Relaxed surfaces of BrB3Na4H12 (P-42m)

Miller indices refer to the conventional cell with roughly a = 6.0 Å, c = 5.8 Å. A slab's termination, or an adsorbate's site, needn't be the most stable one. Unless it was free, the lattice is the bulk crystal's, which may come from another functional.

A (100) slab (6 B, 2 Br, 24 H and 8 Na atoms), relaxed in r2SCAN+rVV10 with the first 20 atoms held:
40
Lattice="5.838 0 0 0 5.9673 0 0 0 25.1819" pbc="T T F"
H 2.216 0.703 10.392
H 5.137 2.276 10.389
H 0.701 3.692 10.389
H 3.622 5.264 10.392
Na 0 0 11.097
B 2.919 0 11.097
B 0 2.984 11.097
Na 2.919 2.984 11.097
H 3.622 0.703 11.801
H 0.701 2.276 11.805
H 5.137 3.692 11.805
H 2.216 5.264 11.801
H 3.622 2.279 13.377
H 2.216 3.688 13.377
Br 0 0 14.08
Na 2.919 0 14.08
Na 0 2.984 14.08
B 2.919 2.984 14.08
H 2.216 2.279 14.783
H 3.622 3.688 14.783
H 3.618 2.274 7.324
H 2.22 3.693 7.324
B 2.919 2.984 8.033
Br 0 0 8.077
Na 2.919 0 8.201
Na 0 2.984 8.185
H 2.217 2.287 8.754
H 3.621 3.68 8.754
H 2.203 0.68 16.429
H 5.161 2.259 16.354
H 0.677 3.709 16.354
H 3.635 5.288 16.429
Na 0 0 17.038
Na 2.919 2.984 16.973
B 0 2.984 17.074
B 2.919 0 17.15
H 0.721 2.301 17.788
H 5.117 3.666 17.788
H 3.602 0.725 17.863
H 2.236 5.243 17.863

A (001) slab (6 B, 2 Br, 24 H and 8 Na atoms), relaxed in r2SCAN+rVV10 with the first 20 atoms held:
40
Lattice="5.9673 0 0 0 5.9673 0 0 0 24.9814" pbc="T T F"
H 3.692 2.276 10.331
H 2.276 3.692 10.331
Br 0 0 11.032
Na 2.984 0 11.032
Na 0 2.984 11.032
B 2.984 2.984 11.032
H 2.276 2.276 11.733
H 3.692 3.692 11.733
H 3.688 0.703 13.248
H 5.264 2.279 13.248
H 0.703 3.688 13.248
H 2.279 5.264 13.248
Na 0 0 13.951
B 2.984 0 13.951
B 0 2.984 13.951
Na 2.984 2.984 13.951
H 2.279 0.703 14.654
H 0.703 2.279 14.654
H 5.264 3.688 14.654
H 3.688 5.264 14.654
H 3.669 0.715 7.359
H 5.252 2.298 7.359
H 0.715 3.669 7.359
H 2.298 5.252 7.359
Na 0 0 8.13
B 2.984 0 8.069
B 0 2.984 8.069
Na 2.984 2.984 8.185
H 2.27 0.684 8.788
H 0.684 2.27 8.788
H 5.284 3.698 8.788
H 3.698 5.284 8.788
H 3.687 2.281 16.178
H 2.281 3.687 16.178
Na 2.984 0 16.803
Na 0 2.984 16.803
B 2.984 2.984 16.897
Br 0 0 16.951
H 2.279 2.279 17.605
H 3.689 3.689 17.605

A (210) slab (12 B, 4 Br, 48 H and 16 Na atoms), relaxed in r2SCAN+rVV10 with the first 33 atoms held:
80
Lattice="5.838 0 0 0 13.3434 0 0 0 27.7787" pbc="T T F"
H 3.622 6.282 11.727
H 5.137 12.959 11.73
H 2.216 9.654 11.803
H 2.216 5.021 12.357
H 3.622 8.396 12.431
H 0.701 11.692 12.363
Br 0 2.669 12.747
Na 2.919 2.669 12.747
Na 0 9.34 12.747
B 2.919 9.34 12.747
H 2.216 0.316 13.138
H 0.701 6.988 13.132
H 3.622 10.284 13.063
H 2.216 9.027 13.692
H 5.137 5.722 13.765
H 3.622 12.399 13.768
Na 0 0 14.082
B 2.919 0 14.082
B 0 6.672 14.082
Na 2.919 6.672 14.082
H 3.622 0.945 14.395
H 5.137 7.621 14.398
H 2.216 4.317 14.471
H 0.701 6.355 15.031
H 2.216 13.027 15.026
H 3.622 3.059 15.1
Na 0 4.003 15.416
B 2.919 4.003 15.416
Br 0 10.675 15.416
Na 2.919 10.675 15.416
H 3.622 4.947 15.732
H 0.701 1.651 15.801
H 2.216 8.322 15.806
Br 5.713 13.219 7.431
H 2.18 10.831 7.738
Na 2.791 13.114 7.691
H 3.53 9.527 8.388
B 2.845 10.487 8.705
Na 5.769 10.626 8.807
H 2.22 1.613 9.091
H 3.564 11.406 9.072
H 2.113 10.201 9.637
H 3.48 0.235 9.827
Na 5.797 1.146 10.055
B 2.885 1.277 10.061
Br 5.804 7.948 10.065
Na 2.885 7.984 10.187
H 3.686 2.159 10.311
H 2.234 5.622 10.439
H 0.688 12.277 10.462
H 2.158 1.093 11.024
H 3.643 4.392 11.102
H 5.113 11.048 11.132
B 2.926 5.329 11.405
Na 2.892 11.976 11.43
B 5.826 11.996 11.422
Na 5.837 5.404 11.515
H 2.228 3.705 16.385
H 5.152 0.399 16.451
H 3.695 7.163 16.491
Na 2.914 1.337 16.641
B 5.835 1.368 16.76
B 2.93 8.069 16.767
Na 0.009 8.158 16.788
H 5.115 2.315 17.047
H 3.571 9.077 17.031
H 2.196 12.439 17.204
H 0.691 1.103 17.73
H 2.253 7.732 17.729
H 3.677 11.288 17.792
Na 0.017 12.1 18.056
B 2.93 12.189 18.147
H 0.649 9.833 18.324
H 3.584 13.174 18.454
H 5.211 8.504 19.103
H 2.268 11.84 19.114
Na 2.956 9.565 19.163
B 0.076 9.481 19.351
H 5.226 10.41 19.763
H 0.891 9.176 20.207

A (201) slab (12 B, 4 Br, 48 H and 16 Na atoms), relaxed in r2SCAN+rVV10 with the first 33 atoms held:
80
Lattice="5.9673 0 0 0 13.1125 0 0 0 27.723" pbc="T T F"
H 0.703 0.295 11.703
H 3.688 6.852 11.701
H 3.692 3.538 11.774
H 5.264 1.547 12.343
H 2.279 8.104 12.341
H 2.276 4.787 12.412
Na 0 3.841 12.724
B 2.984 3.841 12.724
Br 0 10.397 12.724
Na 2.984 10.397 12.724
H 2.276 2.894 13.035
H 5.264 6.134 13.105
H 2.279 12.69 13.106
H 3.688 0.829 13.746
H 3.692 4.143 13.673
H 0.703 7.387 13.744
B 0 6.44 14.052
Na 2.984 6.44 14.052
Na 0 12.996 14.052
B 2.984 12.996 14.052
H 0.703 5.493 14.36
H 3.692 8.737 14.431
H 3.688 12.05 14.358
H 2.279 0.19 14.998
H 5.264 6.745 14.999
H 2.276 9.986 15.069
Br 0 2.483 15.38
Na 2.984 2.483 15.38
Na 0 9.039 15.38
B 2.984 9.039 15.38
H 2.276 8.092 15.692
H 2.279 4.776 15.763
H 5.264 11.333 15.761
Br 0.034 13.103 7.437
Na 3.016 0.115 7.677
H 2.306 2.387 7.733
H 3.66 3.705 8.352
B 2.996 2.736 8.68
Na 0.036 2.571 8.808
H 3.739 1.827 9.025
H 3.635 11.444 9.132
H 2.283 3.004 9.635
H 2.337 12.817 9.82
Br 0.002 5.227 10.042
B 2.961 11.796 10.089
Na 5.954 11.886 10.071
Na 2.988 5.202 10.152
H 2.304 7.535 10.417
H 2.178 10.906 10.371
H 5.27 0.969 10.452
H 3.69 12.03 11.046
H 0.722 2.194 11.111
H 3.721 8.748 11.095
B 0.009 1.25 11.404
Na 3 1.264 11.406
B 2.996 7.811 11.387
Na 0.012 7.713 11.51
H 3.677 9.326 16.348
H 3.746 5.939 16.473
H 0.684 12.539 16.475
Na 2.979 11.644 16.595
B 2.981 5.028 16.732
B 5.944 11.58 16.748
Na 0 4.954 16.782
H 3.619 4.026 17.014
H 0.68 10.623 17.043
H 3.694 0.771 17.079
H 2.195 1.901 17.698
H 2.282 5.367 17.676
H 5.222 11.841 17.701
B 2.964 1.006 18.034
Na 5.929 1.061 18.005
H 2.323 0.015 18.346
H 5.364 3.282 18.309
H 3.637 1.352 18.993
Na 2.874 3.565 19.138
H 0.582 4.608 19.215
B 5.866 3.604 19.378
H 0.592 2.677 19.791
H 4.989 3.843 20.195

A (210) slab (12 B, 4 Br, 48 H and 16 Na atoms), relaxed in r2SCAN+rVV10 with the first 32 atoms held:
80
Lattice="5.838 0 0 0 13.3434 0 0 0 27.3883" pbc="T T F"
H 2.216 4.317 11.418
H 3.622 3.059 12.047
H 0.701 6.355 11.978
H 2.216 13.027 11.972
Na 0 4.003 12.363
B 2.919 4.003 12.363
Br 0 10.675 12.363
Na 2.919 10.675 12.363
H 0.701 1.651 12.747
H 3.622 4.947 12.679
H 2.216 8.322 12.753
H 2.216 3.689 13.307
H 5.137 0.385 13.38
H 3.622 7.061 13.383
B 0 1.334 13.697
Na 2.919 1.334 13.697
Na 0 8.006 13.697
B 2.919 8.006 13.697
H 5.137 2.284 14.014
H 3.622 8.951 14.011
H 2.216 12.323 14.087
H 0.701 1.018 14.647
H 2.216 7.69 14.641
H 3.622 11.065 14.715
Br 0 5.337 15.031
Na 2.919 5.337 15.031
Na 0 12.009 15.031
B 2.919 12.009 15.031
H 3.622 12.953 15.347
H 2.216 2.985 15.422
H 0.701 9.657 15.416
H 2.216 11.695 15.976
H 0.907 12.138 7.548
H 5.329 10.804 7.992
B 0.09 11.798 8.39
Na 2.977 11.719 8.576
H 5.149 12.727 8.577
H 2.286 9.493 8.665
H 3.608 8.187 9.357
H 0.653 11.534 9.45
B 2.946 9.172 9.642
Br 5.837 2.645 9.705
Na 0.036 9.257 9.737
Na 2.906 2.558 9.943
H 2.293 0.246 10.04
H 3.688 10.082 9.987
H 0.672 6.928 10.058
H 2.207 8.939 10.585
H 5.054 5.785 10.764
H 3.637 12.314 10.774
Na 0.019 13.326 10.895
B 5.824 6.689 11.042
B 2.948 13.285 11.03
Na 2.917 6.749 11.152
H 3.677 0.864 11.341
H 5.203 7.689 11.38
H 3.56 1.671 16.025
H 5.096 8.447 16.048
Na 0.002 2.599 16.238
B 2.929 2.66 16.362
B 5.815 9.382 16.363
Na 2.912 9.355 16.509
H 3.695 3.567 16.632
H 5.12 10.346 16.643
H 2.306 7.054 16.695
H 2.246 2.412 17.346
H 0.646 9.075 17.344
H 3.605 5.774 17.489
Na 5.796 6.793 17.527
Na 2.896 0.015 17.593
Br 5.822 0.118 17.703
B 2.878 6.728 17.729
H 2.292 11.065 18.043
H 3.531 7.678 18.146
H 2.06 6.403 18.581
Na 5.82 10.911 18.887
H 3.673 9.984 18.986
B 2.863 10.895 19.115
H 3.421 11.934 19.445
H 2.053 10.574 19.974

A (100) slab (9 B, 3 Br, 36 H and 12 Na atoms), relaxed in r2SCAN+rVV10 with the first 26 atoms held:
60
Lattice="5.838 0 0 0 5.9673 0 0 0 31.1492" pbc="T T F"
H 3.622 0.703 11.801
H 0.701 2.276 11.805
H 5.137 3.692 11.805
H 2.216 5.264 11.801
H 3.622 2.279 13.377
H 2.216 3.688 13.377
Br 0 0 14.08
Na 2.919 0 14.08
Na 0 2.984 14.08
B 2.919 2.984 14.08
H 2.216 2.279 14.783
H 3.622 3.688 14.783
H 2.216 0.703 16.359
H 5.137 2.276 16.356
H 0.701 3.692 16.356
H 3.622 5.264 16.359
Na 0 0 17.064
B 2.919 0 17.064
B 0 2.984 17.064
Na 2.919 2.984 17.064
H 3.622 0.703 17.769
H 0.701 2.276 17.772
H 5.137 3.692 17.772
H 2.216 5.264 17.769
H 3.622 2.279 19.345
H 2.216 3.688 19.345
H 3.617 2.274 7.315
H 2.221 3.693 7.315
B 2.919 2.984 8.024
Br 0 0 8.065
Na 2.919 0 8.201
Na 0 2.984 8.184
H 2.217 2.288 8.746
H 3.621 3.679 8.746
H 2.217 0.706 10.395
H 5.136 2.276 10.392
H 0.702 3.691 10.392
H 3.621 5.262 10.395
Na 0 0 11.063
B 2.919 0 11.099
B 0 2.984 11.099
Na 2.919 2.984 11.075
Br 0 0 20.038
B 2.919 2.984 20.046
Na 2.919 0 20.073
Na 0 2.984 20.06
H 2.217 2.276 20.748
H 3.621 3.691 20.748
H 5.16 2.259 22.326
H 0.678 3.708 22.326
H 2.203 0.68 22.402
H 3.635 5.287 22.402
Na 2.919 2.984 22.94
Na 0 0 23.001
B 0 2.984 23.046
B 2.919 0 23.123
H 3.602 0.724 23.835
H 0.721 2.301 23.759
H 5.117 3.666 23.759
H 2.236 5.243 23.835
